Relaxed structures: Sn2Se3

Films of Sn2Se3 with (001) faces were cut to different thicknesses. Each has the bulk's composition, and bare surfaces. The in-plane lattice was held at the bulk's, and all atoms relaxed.

The (001) surface of Sn2Se3 (Pnma), 7.1 Å film, relaxed in r2SCAN (VASP):
10
Lattice="9.5717 0 0 0 3.9435 0 0 0 19.2277" pbc="T T F"
Se 2.102 2.958 6.444
Sn 0.348 0.986 7.233
Se 5.05 0.986 7.991
Sn 3.334 2.958 8.814
Se 7.958 2.958 9.564
Se 1.614 0.986 9.663
Sn 6.237 0.986 10.414
Se 4.522 2.958 11.237
Sn 9.223 2.958 11.994
Se 7.47 0.986 12.783

The (001) surface of Sn2Se3 (Pnma), 7.1 Å film, relaxed in PBEsol (GPAW):
10
Lattice="9.0447 0 0 0 3.9699 0 0 0 19.2277" pbc="T T F"
Se 1.809 2.977 6.502
Sn 0.067 0.992 7.325
Se 4.785 0.992 7.981
Sn 3.1 2.977 8.811
Se 7.637 2.977 9.523
Se 1.407 0.992 9.705
Sn 5.945 0.992 10.417
Se 4.259 2.977 11.246
Sn 8.978 2.977 11.902
Se 7.236 0.992 12.726

The (001) surface of Sn2Se3 (Pnma), 14.3 Å film, relaxed in r2SCAN (VASP):
20
Lattice="9.5717 0 0 0 3.9435 0 0 0 26.3773" pbc="T T F"
Se 2.061 2.958 6.304
Sn 0.318 0.986 7.126
Se 5.033 0.986 7.826
Sn 3.317 2.958 8.651
Se 7.986 2.958 9.39
Se 1.622 0.986 9.541
Sn 6.293 0.986 10.216
Se 4.568 2.958 11.057
Sn 9.229 2.958 11.927
Se 7.432 0.986 12.632
Se 2.646 0.986 13.746
Sn 4.443 2.958 14.45
Se 9.354 2.958 15.32
Sn 1.507 0.986 16.161
Se 6.408 0.986 16.837
Se 3.2 2.958 16.987
Sn 8.102 2.958 17.726
Se 0.247 0.986 18.551
Sn 5.104 0.986 19.251
Se 6.847 2.958 20.074

The (001) surface of Sn2Se3 (Pnma), 14.3 Å film, relaxed in PBEsol (GPAW):
20
Lattice="9.0447 0 0 0 3.9699 0 0 0 26.3773" pbc="T T F"
Se 1.751 2.977 6.493
Sn 0.038 0.992 7.39
Se 4.769 0.992 7.937
Sn 3.083 2.977 8.765
Se 7.665 2.977 9.484
Se 1.443 0.992 9.743
Sn 6.001 0.992 10.345
Se 4.318 2.977 11.191
Sn 8.982 2.977 12.015
Se 7.173 0.992 12.732
Se 2.651 0.992 13.645
Sn 4.459 2.977 14.363
Se 8.84 2.977 15.187
Sn 1.479 0.992 16.032
Se 5.966 0.992 16.635
Se 3.143 2.977 16.894
Sn 7.606 2.977 17.612
Se 0.246 0.992 18.44
Sn 4.56 0.992 18.988
Se 6.274 2.977 19.884

The (001) surface of Sn2Se3 (Pnma), 21.4 Å film, relaxed in r2SCAN (VASP):
30
Lattice="9.5717 0 0 0 3.9435 0 0 0 33.527" pbc="T T F"
Se 2.079 2.958 6.156
Sn 0.334 0.986 6.974
Se 5.048 0.986 7.68
Sn 3.332 2.958 8.506
Se 8 2.958 9.242
Se 1.635 0.986 9.392
Sn 6.307 0.986 10.07
Se 4.584 2.958 10.913
Sn 9.245 2.958 11.776
Se 7.448 0.986 12.484
Se 2.674 0.986 13.597
Sn 4.466 2.958 14.324
Se 9.369 2.958 15.158
Sn 1.526 0.986 16
Se 6.372 0.986 16.673
Se 3.199 2.958 16.854
Sn 8.046 2.958 17.527
Se 0.203 0.986 18.369
Sn 5.106 0.986 19.203
Se 6.897 2.958 19.93
Se 2.124 2.958 21.043
Sn 0.327 0.986 21.751
Se 4.988 0.986 22.614
Sn 3.264 2.958 23.457
Se 7.936 2.958 24.135
Se 1.571 0.986 24.285
Sn 6.24 0.986 25.021
Se 4.524 2.958 25.847
Sn 9.238 2.958 26.553
Se 7.493 0.986 27.371

The (001) surface of Sn2Se3 (Pnma), 21.4 Å film, relaxed in PBEsol (GPAW):
30
Lattice="9.0447 0 0 0 3.9699 0 0 0 33.527" pbc="T T F"
Se 1.772 2.977 6.49
Sn 0.059 0.992 7.384
Se 4.788 0.992 7.928
Sn 3.107 2.977 8.761
Se 7.679 2.977 9.466
Se 1.466 0.992 9.738
Sn 6.017 0.992 10.337
Se 4.341 2.977 11.19
Sn 9.001 2.977 11.987
Se 7.198 0.992 12.722
Se 2.697 0.992 13.641
Sn 4.496 2.977 14.398
Se 8.87 2.977 15.148
Sn 1.509 0.992 16.007
Se 5.904 0.992 16.604
Se 3.141 2.977 16.923
Sn 7.535 2.977 17.52
Se 0.175 0.992 18.379
Sn 4.549 0.992 19.129
Se 6.347 2.977 19.886
Se 1.847 2.977 20.805
Sn 0.044 0.992 21.54
Se 4.704 0.992 22.337
Sn 3.028 2.977 23.19
Se 7.579 2.977 23.789
Se 1.366 0.992 24.061
Sn 5.937 0.992 24.766
Se 4.256 2.977 25.599
Sn 8.986 2.977 26.143
Se 7.273 0.992 27.037
